Relaxed surfaces of Al2O3 (R-3c)

Miller indices refer to the conventional cell with roughly a = 4.8 Å, c = 13.0 Å. A slab's termination, or an adsorbate's site, needn't be the most stable one. Unless it was free, the lattice is the bulk crystal's, which may come from another functional.

A (10-17) slab (28 Al and 42 O atoms), relaxed in r2SCAN:
70
Lattice="4.7593 0 0 -2.3796 10.5477 0 0 0 26.6148" pbc="T T F"
O 3.448 1.012 6.986
O 0.865 2.295 7.428
Al 0.067 3.718 7.913
Al 2.503 1.998 8.013
Al -0.012 0.668 8.066
O 3.125 3.738 8.064
O 1.812 9.379 8.363
O 0.839 5.078 8.62
O 1.656 0.385 8.897
O 3.132 6.335 9.146
Al 2.363 7.896 9.261
Al 0.238 9.477 9.272
O 3.861 1.611 9.516
Al 2.36 4.571 9.601
O 0.666 7.695 9.781
Al -0.039 5.973 9.948
O 1.599 2.84 9.998
O -1.398 8.85 10.405
O -0.774 4.292 10.61
Al 2.369 1.235 10.668
Al -0.01 2.584 10.834
O 0.76 10.023 10.919
O 1.439 5.47 11.119
O 0.755 0.906 11.534
Al -0.016 8.291 11.622
O -0.738 6.602 11.724
Al 2.405 9.785 11.731
O 3.305 2.061 12.037
Al -0.013 4.9 12.342
O 1.659 8.06 12.345
Al 2.356 6.338 12.473
O 0.716 3.214 12.552
O -0.916 9.215 12.931
O 3.093 4.665 13.181
Al 0.006 1.523 13.264
Al 2.374 2.961 13.351
O 1.666 10.367 13.433
O 0.916 5.817 13.684
O 1.663 1.271 14.063
Al 2.404 8.694 14.141
O 3.1 6.973 14.27
Al 0.013 10.132 14.273
O 3.834 2.423 14.577
Al 2.354 5.247 14.884
O 0.738 8.431 14.891
Al 0.016 6.742 14.993
O 1.625 3.579 15.081
O -1.439 9.562 15.496
O -0.76 5.009 15.696
Al 2.39 1.901 15.78
Al 0.01 3.25 15.947
O 3.154 0.192 16.005
O 1.398 6.182 16.21
O 0.781 1.644 16.617
Al 0.039 9.059 16.666
O -0.666 7.337 16.834
Al -2.36 10.461 17.014
O 3.278 2.874 17.099
Al -0.238 5.555 17.343
Al 2.396 7.136 17.353
O 1.627 8.697 17.469
O 0.724 4.1 17.718
O -0.839 9.954 17.995
O 2.948 5.653 18.251
Al 2.391 3.816 18.549
O 4.014 0.747 18.55
Al -0.123 2.487 18.602
Al 2.313 0.766 18.702
O 1.515 2.19 19.187
O 3.691 3.473 19.629
